Relaxed surfaces of KNbP2O8 (P21/c)

Miller indices refer to the conventional cell with roughly a = 5.2 Å, b = 11.8 Å, c = 12.7 Å, beta = 113.0°. A slab's termination, or an adsorbate's site, needn't be the most stable one. Unless it was free, the lattice is the bulk crystal's, which may come from another functional.

A (001) slab (4 K, 4 Nb, 32 O and 8 P atoms), relaxed in r2SCAN:
48
Lattice="5.1738 0 0 0 11.8313 0 0 0 26.8634" pbc="T T F"
O 3.823 1.613 7.644
K 3.907 4.364 8.336
O 3.853 6.987 8.594
P 3.792 0.919 8.935
O 4.889 9.277 9.083
O 2.432 9.024 9.154
O 2.626 11.766 9.177
P 3.755 8.256 9.323
O 5.075 0.177 9.364
Nb 1.178 10.5 9.639
O 1.387 4.269 9.717
O 3.585 2.084 10.043
O 3.86 8.022 10.937
O 4.772 5.688 11.273
O 1.205 10.391 11.345
Nb 1.212 4.494 11.42
P 3.794 2.258 11.616
O 2.361 6.135 11.631
O 0.01 2.894 11.767
P 3.766 6.697 11.831
O 2.744 3.325 11.992
O 3.638 0.99 12.361
K 3.741 10.268 12.918
O 4.058 7.164 13.216
O 0.943 4.668 13.647
K 1.26 1.563 13.945
O 1.363 10.841 14.502
O 2.256 8.506 14.871
P 1.234 5.134 15.032
O 4.99 8.938 15.096
O 2.64 5.696 15.232
P 1.207 9.573 15.247
Nb 3.789 7.338 15.444
O 3.796 1.44 15.519
O 0.228 6.144 15.591
O 1.141 3.809 15.926
O 1.416 9.747 16.82
O 3.614 7.562 17.146
Nb 3.823 1.332 17.225
P 1.246 3.575 17.54
O 5.1 11.654 17.499
O 2.375 0.065 17.687
O 2.568 2.807 17.71
O 0.112 2.554 17.78
P 1.209 10.912 17.929
O 1.148 4.845 18.27
K 1.093 7.467 18.528
O 1.178 10.218 19.219
